Relaxed surfaces of CuRbSe (Pnma)

Miller indices refer to the conventional cell with roughly a = 6.4 Å, b = 4.1 Å, c = 12.5 Å. A slab's termination, or an adsorbate's site, needn't be the most stable one. Unless it was free, the lattice is the bulk crystal's, which may come from another functional.

A (111) slab (16 Cu, 16 Rb and 16 Se atoms), relaxed in PBEsol:
48
Lattice="7.6328 0 0 2.2134 12.7349 0 0 0 28.3157" pbc="T T F"
Rb 9.116 12.115 8.043
Se 5.773 12.438 8.29
Cu 6.989 7.201 8.507
Cu 2.061 1.332 8.652
Se 5.293 5.833 8.943
Rb 4.416 9.168 8.897
Rb 1.977 5.308 8.974
Se 8.587 8.7 9.074
Se 0.43 2.311 9.783
Rb 4.818 2.666 10.037
Cu 4.464 12.275 10.185
Cu 7.214 7.861 10.757
Cu 5.197 6.402 11.219
Cu 0.297 0.609 11.409
Rb 7.236 11.052 11.523
Se 3.738 11.234 12.027
Se 3.457 4.981 12.302
Rb 7.568 4.45 12.366
Rb 2.303 8.296 12.637
Se 6.456 7.862 12.87
Se 6.175 1.267 13.032
Rb 2.713 1.711 13.301
Cu 9.692 12.009 13.471
Cu 4.768 6.465 13.686
Cu 2.865 5.328 14.63
Cu 7.787 12.519 14.845
Rb 4.92 10.082 15.014
Se 9.09 10.526 15.284
Se 1.177 3.93 15.446
Rb 5.33 3.497 15.679
Rb 7.698 7.343 15.95
Se 4.176 6.812 16.014
Se 3.895 0.559 16.288
Rb 0.397 0.741 16.792
Cu 7.336 11.184 16.906
Cu 2.436 5.391 17.097
Cu 8.051 3.932 17.559
Cu 5.382 12.252 18.131
Rb 2.815 9.127 18.279
Se 7.203 9.482 18.533
Se 6.678 3.093 19.242
Rb 5.656 6.485 19.342
Rb 3.216 2.625 19.419
Se 2.34 5.96 19.372
Cu 5.571 10.461 19.663
Cu 8.276 4.592 19.809
Se 4.073 12.09 20.026
Rb 8.363 12.412 20.273

A (101) slab (8 Cu, 8 Rb and 8 Se atoms), relaxed in PBEsol:
24
Lattice="4.1103 0 0 0 13.84 0 0 0 26.7307" pbc="T T F"
Rb 3.083 7.307 8.197
Se 1.028 4.725 8.852
Rb 1.028 1.169 9.405
Cu 3.083 4.189 9.884
Se 1.028 9.111 10.187
Cu 3.083 10.29 10.229
Cu 1.028 11.568 10.571
Se 3.083 12.739 10.831
Cu 1.028 3.827 11.175
Rb 3.083 6.831 11.929
Se 3.083 3.157 12.178
Rb 1.028 0.466 13.203
Rb 3.083 10.385 13.528
Se 1.028 7.694 14.553
Rb 1.028 4.021 14.802
Cu 3.083 7.024 15.556
Se 1.028 11.953 15.9
Cu 3.083 13.123 16.159
Cu 1.028 0.561 16.502
Se 3.083 1.74 16.543
Cu 1.028 6.662 16.847
Rb 3.083 9.682 17.326
Se 3.083 6.126 17.879
Rb 1.028 3.544 18.534

A (001) slab (4 Cu, 4 Rb and 4 Se atoms), relaxed in PBEsol:
12
Lattice="4.1103 0 0 0 6.4315 0 0 0 25.8308" pbc="T T F"
Rb 3.083 5.793 8.072
Se 1.028 2.027 8.426
Cu 3.083 2.695 9.381
Cu 1.028 3.68 10.297
Se 3.083 4.4 11.25
Rb 1.028 0.699 11.781
Rb 1.028 3.915 14.05
Se 3.083 1.184 14.581
Cu 1.028 0.465 15.533
Cu 3.083 5.91 16.45
Se 1.028 5.243 17.405
Rb 3.083 2.577 17.759

A (112) slab (16 Cu, 16 Rb and 16 Se atoms), relaxed in PBEsol with the first 22 atoms held:
48
Lattice="7.6328 0 0 -3.2059 14.077 0 0 0 27.3616" pbc="T T F"
Cu 2.064 0.745 11.414
Se 0.69 2.832 11.585
Rb 2.192 5.99 11.671
Se 5.613 6.521 11.681
Rb 4.902 3.114 12.035
Rb 1.739 12.667 12.311
Se 1.027 9.26 12.665
Rb 4.448 9.791 12.675
Se -1.682 12.949 12.761
Cu 0.15 0.959 12.932
Cu -0.646 7.744 13.381
Cu 5.073 6.333 13.98
Cu 4.277 13.118 14.43
Se 6.109 1.128 14.601
Rb -0.022 4.286 14.687
Se 3.399 4.817 14.696
Rb 2.688 1.41 15.05
Rb -0.475 10.963 15.326
Se -1.186 7.556 15.68
Rb 2.235 8.087 15.69
Se 3.737 11.245 15.776
Cu 2.363 13.332 15.947
Cu 1.651 9.393 8.316
Rb 4.311 7.516 8.485
Se 3.574 4.246 8.559
Se -0.022 7.942 8.558
Cu 4.022 2.068 8.765
Rb -0.524 4.686 8.842
Se 3.269 10.741 9.162
Rb 7.085 0.108 9.272
Rb -0.918 11.214 9.421
Se 3.698 0.133 9.797
Cu 2.264 3.02 10.017
Cu 1.876 9.646 10.641
Cu -0.228 8.062 10.907
Cu 4.655 6.015 16.455
Cu 2.551 4.431 16.721
Cu 2.163 11.057 17.345
Se 0.729 13.944 17.564
Rb 5.345 2.863 17.94
Rb -2.658 13.969 18.09
Se 1.158 3.336 18.199
Rb 4.951 9.391 18.52
Cu 0.404 12.009 18.597
Se 4.449 6.135 18.803
Se 0.853 9.831 18.802
Rb 0.116 6.561 18.876
Cu 2.776 4.685 19.045

A (213) slab (20 Cu, 20 Rb and 20 Se atoms), relaxed in PBEsol with the first 24 atoms held:
60
Lattice="10.4376 0 0 -0.7258 14.4192 0 0 0 26.72" pbc="T T F"
Rb 6.863 6.878 11.363
Cu 3.751 2.264 11.671
Se 4.03 14.391 11.761
Se 6.012 10.286 12.196
Rb 8.845 3.568 12.291
Cu 1.77 8.013 12.255
Cu 3.979 9.076 12.312
Rb 7.341 13.521 12.276
Se -0.263 6.802 12.371
Se 1.718 2.698 12.807
Cu 2.723 0.405 12.897
Rb 9.323 10.211 13.204
Rb 3.626 5.543 13.516
Cu 0.514 0.929 13.823
Se 0.793 13.056 13.913
Se 2.775 8.952 14.349
Rb 5.608 2.233 14.444
Cu 8.97 6.678 14.408
Rb 4.104 12.186 14.429
Se 6.937 5.468 14.524
Cu 0.742 7.741 14.465
Se 8.919 1.363 14.959
Cu 9.198 13.49 15.049
Rb 6.086 8.876 15.357
Rb 5.273 6.58 7.821
Se 5.754 9.812 7.78
Cu 7.79 10.623 8.199
Se 8.542 5.281 8.631
Rb 5.553 13.103 8.65
Cu 8.753 3.072 8.923
Rb -0.229 8.249 9.12
Cu 6.744 4.128 9.587
Se 9.379 11.486 9.602
Se 8.047 1.169 9.827
Cu 5.134 9.548 10.03
Rb 0.793 0.375 10.11
Rb 1.485 4.921 10.155
Se 3.093 8.098 10.25
Cu 7.436 10.598 10.504
Cu 5.946 1.92 10.618
Se 4.728 4.092 10.574
Rb 2.176 11.451 11.076
Rb 0.336 4.303 15.644
Se 8.221 11.662 16.146
Cu 7.003 13.834 16.102
Cu 5.513 5.156 16.216
Se 9.856 7.656 16.47
Rb 2.444 0.959 16.61
Rb 1.026 10.833 16.565
Cu 7.816 6.206 16.69
Se 5.628 0.166 16.893
Se 3.57 4.268 17.118
Cu 6.205 11.626 17.133
Rb 2.741 7.505 17.6
Cu 4.196 12.682 17.797
Rb 7.397 2.651 18.07
Se 4.407 10.473 18.089
Cu 5.159 5.131 18.521
Se 7.195 5.942 18.94
Rb 7.676 9.174 18.899

A (013) slab (16 Cu, 16 Rb and 16 Se atoms), relaxed in PBEsol with the first 20 atoms held:
48
Lattice="6.4315 0 0 0 17.3849 0 0 0 26.7031" pbc="T T F"
Rb 2.533 4.985 11.079
Rb 0.682 13.677 11.079
Se 2.064 8.41 11.61
Se 1.152 17.103 11.61
Se 5.28 3.198 12.196
Se 4.367 11.89 12.196
Rb 5.749 6.623 12.727
Rb 3.898 15.316 12.727
Cu 5.952 1.058 12.958
Cu 3.695 9.75 12.958
Cu 2.737 7.635 13.745
Cu 0.479 16.327 13.745
Rb 2.533 2.069 13.976
Rb 0.682 10.762 13.976
Se 2.064 5.495 14.507
Se 1.152 14.187 14.507
Se 5.28 0.282 15.093
Se 4.367 8.975 15.093
Rb 5.749 3.708 15.625
Rb 3.898 12.4 15.625
Rb 2.558 7.366 8.094
Rb 0.658 16.058 8.094
Cu 0.253 4.112 8.169
Cu 2.963 12.805 8.169
Se 0.895 1.996 8.451
Se 2.321 10.689 8.451
Se 5.82 6.099 8.868
Se 3.827 14.791 8.868
Rb 3.876 1.012 9.535
Rb 5.771 9.704 9.535
Cu 5.763 4.301 10.316
Cu 3.884 12.994 10.316
Cu 0.324 1.887 10.727
Cu 2.891 10.58 10.727
Cu 3.54 6.805 15.976
Cu 6.107 15.498 15.976
Cu 2.548 4.391 16.388
Cu 0.668 13.084 16.388
Rb 0.66 7.68 17.168
Rb 2.556 16.373 17.168
Se 2.604 2.594 17.835
Se 0.612 11.286 17.835
Se 4.11 6.696 18.252
Se 5.537 15.389 18.252
Cu 3.469 4.58 18.535
Cu 6.178 13.273 18.535
Rb 5.773 1.327 18.609
Rb 3.874 10.019 18.609

A (123) slab (24 Cu, 24 Rb and 24 Se atoms), relaxed in PBEsol with the first 26 atoms held:
72
Lattice="13.5038 0 0 -4.8753 13.5894 0 0 0 26.5989" pbc="T T F"
Se 4.473 6.668 11.481
Se 1.653 3.538 11.587
Se 4.717 0.176 12.113
Cu 10.584 5.884 12.084
Rb 4.651 10.093 12.169
Rb 7.715 7.574 12.29
Cu 7.234 12.804 12.347
Rb 5.789 3.477 12.543
Cu 1.395 11.836 12.487
Rb 8.852 0.959 12.665
Se 8.787 10.875 12.721
Cu 2.919 5.168 12.75
Se -1.653 7.514 13.246
Se 9.031 4.384 13.353
Cu 4.458 6.73 13.849
Se 12.094 1.022 13.878
Rb -1.475 10.939 13.934
Cu 5.983 0.061 14.112
Rb 1.588 8.42 14.056
Rb -0.337 4.324 14.309
Cu 8.772 12.682 14.252
Rb 2.726 1.805 14.43
Cu 10.297 6.014 14.515
Se 2.661 11.721 14.486
Se 5.724 8.36 15.012
Se 2.905 5.23 15.118
Se 3.002 4.981 7.658
Se -0.712 12.084 8.02
Rb 4.656 2.085 8.297
Rb 6.706 6.156 8.376
Rb 3.546 8.666 8.526
Se 6.899 9.46 8.942
Cu 9.467 4.657 9.01
Rb 2.938 13.182 9.055
Rb -3.021 9.58 9.155
Cu 6.209 11.568 9.235
Se 7.87 3.067 9.264
Cu 0.497 10.692 9.3
Cu 2.045 3.954 9.428
Cu 3.754 5.567 9.704
Se 10.803 6.274 9.752
Cu -0.348 12.761 10.148
Se 6.018 13.434 10.416
Rb 0.472 6.781 10.531
Rb 11.887 2.995 10.586
Rb 1.326 0.147 10.795
Cu 7.674 10.593 10.814
Se 1.668 9.974 11.049
Cu 8.687 4.1 11.169
Cu -1.309 7.797 15.43
Se 5.71 1.924 15.55
Cu -0.297 1.305 15.785
Rb 6.052 11.751 15.804
Rb 8.994 8.902 16.012
Rb 6.905 5.116 16.068
Se -3.516 12.053 16.183
Cu 2.85 12.725 16.451
Se 10.078 5.624 16.847
Cu 3.623 6.33 16.895
Cu 5.332 7.943 17.171
Cu 6.881 1.206 17.299
Se -0.492 8.83 17.335
Cu 1.168 0.33 17.364
Rb 10.399 2.317 17.444
Rb -0.436 12.305 17.544
Cu -2.09 7.24 17.589
Se 0.478 2.438 17.657
Rb 3.832 3.232 18.073
Rb 0.671 5.741 18.223
Rb 2.721 9.813 18.302
Se 3.214 13.403 18.579
Se 4.375 6.916 18.941

A (113) slab (16 Cu, 16 Rb and 16 Se atoms), relaxed in PBEsol with the first 18 atoms held:
48
Lattice="7.6328 0 0 -0.9925 16.0667 0 0 0 27.0706" pbc="T T F"
Cu -0.347 8.404 11.519
Rb 4.902 3.368 11.646
Se 0.531 15.132 11.563
Rb 2.192 6.261 11.828
Se 5.613 6.78 11.938
Cu 0.15 1.083 12.123
Cu 6.491 14.984 13.233
Se 1.027 9.286 13.418
Rb 4.448 9.806 13.528
Rb 1.739 12.699 13.71
Se 6.109 0.935 13.793
Cu 6.987 7.663 13.837
Cu 5.073 6.164 14.161
Se 5.951 12.892 14.205
Rb 2.688 1.128 14.288
Rb -0.022 4.021 14.47
Se 3.399 4.541 14.58
Cu 4.576 14.91 14.764
Cu 4.065 2.962 8.397
Rb 7.375 0.967 8.53
Se 3.487 5.133 8.451
Rb 7.048 5.572 8.828
Rb 4.233 8.393 8.986
Se 3.944 0.852 9.069
Se -0.128 8.857 9.191
Cu 1.571 10.297 9.178
Cu 2.195 3.673 9.675
Se 3.21 11.43 10.266
Cu 2.169 1.261 10.58
Rb 6.758 11.961 10.703
Se 0.597 3.162 11.163
Rb 3.803 14.703 11.213
Cu 1.841 10.04 11.496
Cu 4.357 12.396 15.689
Se 6.411 7.042 16.052
Rb 2.343 7.627 16.306
Rb -0.52 10.416 16.439
Cu 2.469 3.854 16.495
Cu 4.56 5.438 16.537
Se 2.953 15.214 16.491
Se 2.991 10.918 16.838
Rb -0.494 15.237 16.96
Cu 2.591 13.107 17.09
Rb 5.125 2.116 17.544
Se 0.973 2.581 17.738
Cu 2.496 3.861 18.834
Se 4.084 5.416 18.847
Rb -0.31 5.598 18.989

A (210) slab (20 Cu, 20 Rb and 20 Se atoms), relaxed in PBEsol:
60
Lattice="10.4376 0 0 0 12.2549 0 0 0 28.372" pbc="T T F"
Rb 5.374 1.973 7.885
Rb 0.155 4.154 7.885
Cu 10.396 0.438 8.491
Cu 5.177 5.689 8.491
Se 8.538 1.651 8.668
Se 3.319 4.477 8.668
Se 6.757 7.182 9.131
Se 1.538 11.2 9.131
Rb 10.035 8.168 9.904
Rb 4.816 10.214 9.904
Cu 7.843 0.36 10.514
Cu 2.624 5.768 10.514
Cu 4.88 6.971 10.454
Cu 10.099 11.411 10.454
Rb 2.257 1.926 10.629
Rb 7.476 4.201 10.629
Se 5.589 1.279 11.196
Se 0.37 4.848 11.196
Se 3.441 7.572 12.062
Se 8.66 10.81 12.062
Cu 1.356 6.559 12.515
Cu 6.575 11.823 12.515
Rb 9.566 1.903 12.941
Rb 4.347 4.224 12.941
Rb 6.92 8.011 12.854
Rb 1.701 10.371 12.854
Cu 4.394 0.474 13.115
Cu 9.613 5.653 13.115
Se 2.453 1.458 13.998
Se 7.672 4.669 13.998
Se 0.254 7.586 14.375
Se 5.473 10.796 14.375
Cu 8.75 6.602 15.257
Cu 3.532 11.78 15.257
Rb 3.579 8.031 15.431
Rb 8.798 10.352 15.431
Rb 6.225 1.884 15.518
Rb 1.006 4.244 15.518
Cu 1.351 0.432 15.857
Cu 6.57 5.696 15.857
Se 9.704 1.444 16.31
Se 4.485 4.683 16.31
Se 7.556 7.407 17.176
Se 2.337 10.976 17.176
Rb 0.45 8.053 17.743
Rb 5.669 10.329 17.743
Cu 8.265 0.844 17.918
Cu 3.046 5.284 17.918
Cu 5.302 6.487 17.858
Cu 0.083 11.895 17.858
Rb 3.11 2.041 18.468
Rb 8.329 4.087 18.468
Se 6.388 1.055 19.241
Se 1.169 5.073 19.241
Se 4.607 7.778 19.704
Se 9.826 10.604 19.704
Cu 2.749 6.565 19.881
Cu 7.968 11.817 19.881
Rb 7.771 8.101 20.487
Rb 2.552 10.282 20.487

A (114) slab (20 Cu, 20 Rb and 20 Se atoms), relaxed in PBEsol with the first 22 atoms held:
60
Lattice="7.6328 0 0 1.221 18.4962 0 0 0 27.2676" pbc="T T F"
Rb 7.115 6.075 11.946
Cu 2.363 3.745 12.091
Se 5.454 14.274 12.251
Cu 3.781 12.607 12.433
Rb 1.243 14.773 12.433
Rb 4.405 8.912 12.54
Cu 1.867 11.078 12.539
Se 7.826 9.411 12.722
Cu 2.064 1.443 12.881
Rb 6.166 17.61 13.027
Se 2.745 17.73 13.544
Se 0.69 3.36 13.724
Rb 4.902 3.481 14.241
Cu 0.15 1.151 14.386
Se 3.241 11.68 14.545
Cu 1.568 10.013 14.728
Rb 6.662 12.178 14.728
Rb 2.192 6.318 14.834
Cu 7.286 8.484 14.834
Se 5.613 6.817 15.017
Cu 8.704 17.345 15.176
Rb 3.952 15.015 15.321
Rb 1.423 14.033 7.811
Se 4.652 14.279 7.93
Cu 6.248 15.804 8.186
Rb 1.941 4.192 8.518
Cu 6.286 6.207 8.697
Se 6.16 4.016 9.039
Se 5.699 8.345 9.073
Se 7.8 16.801 9.513
Rb 1.656 8.783 9.587
Rb 3.67 17.291 9.926
Cu 4.397 6.71 10.047
Rb 6.442 11.492 10.134
Cu 4.231 13.752 10.186
Se 2.421 12.07 10.438
Cu 6.327 15.269 10.454
Cu 4.375 4.203 10.574
Rb 6.992 1.474 10.825
Se 3.629 1.897 11.152
Se 2.804 5.967 11.448
Se 8.263 15.124 15.819
Se 6.218 0.697 16.115
Rb 2.854 1.121 16.442
Cu 6.693 16.887 16.694
Cu 4.74 5.822 16.814
Se 1.013 9.02 16.83
Cu 6.836 7.338 17.082
Rb 4.626 9.598 17.134
Cu 6.67 14.38 17.22
Rb 7.398 3.799 17.341
Rb 1.778 12.308 17.681
Se 3.267 4.289 17.754
Se 5.368 12.745 18.194
Se 4.907 17.074 18.229
Cu 4.781 14.883 18.571
Rb 1.494 16.898 18.75
Cu 4.819 5.286 19.082
Se 6.415 6.812 19.338
Rb 2.011 7.057 19.457

A (012) slab (16 Cu, 16 Rb and 16 Se atoms), relaxed in PBEsol with the first 18 atoms held:
48
Lattice="6.4315 0 0 0 14.7567 0 0 0 29.4452" pbc="T T F"
Cu 3.695 9.483 12.423
Rb 5.749 6.372 12.81
Se 5.28 2.909 12.962
Se 1.152 14.138 13.07
Rb 0.682 10.675 13.222
Cu 2.737 7.563 13.609
Cu 5.952 0.96 14.129
Rb 3.898 12.605 14.517
Se 4.367 9.142 14.668
Se 2.064 5.615 14.777
Rb 2.533 2.152 14.929
Cu 0.479 13.797 15.316
Cu 3.695 7.194 15.836
Rb 5.749 4.082 16.223
Se 5.28 0.619 16.375
Se 1.152 11.848 16.484
Rb 0.682 8.385 16.635
Cu 2.737 5.273 17.023
Se 2.35 10.077 7.84
Rb 2.433 6.018 8.11
Cu 0.273 3.109 8.831
Se 5.629 5.087 9.075
Rb 5.675 8.619 9.138
Rb 0.58 12.737 9.325
Cu 3.528 11.156 9.416
Se 1.184 1.235 9.611
Cu 2.435 9.103 9.905
Cu 5.624 3.616 10.863
Rb 3.944 0.122 11.012
Se 2.152 7.496 11.39
Se 4.509 11.442 11.383
Rb 2.381 4.128 11.517
Cu 0.367 1.364 11.808
Cu 6.065 13.393 17.637
Rb 4.051 10.628 17.928
Se 1.923 3.315 18.062
Se 4.279 7.26 18.055
Rb 2.487 14.634 18.433
Cu 0.807 11.14 18.582
Cu 3.997 5.654 19.54
Se 5.247 13.522 19.834
Cu 2.904 3.601 20.03
Rb 5.852 2.02 20.12
Rb 0.757 6.138 20.307
Se 0.803 9.67 20.371
Cu 6.159 11.648 20.614
Rb 3.999 8.739 21.335
Se 4.081 4.679 21.605
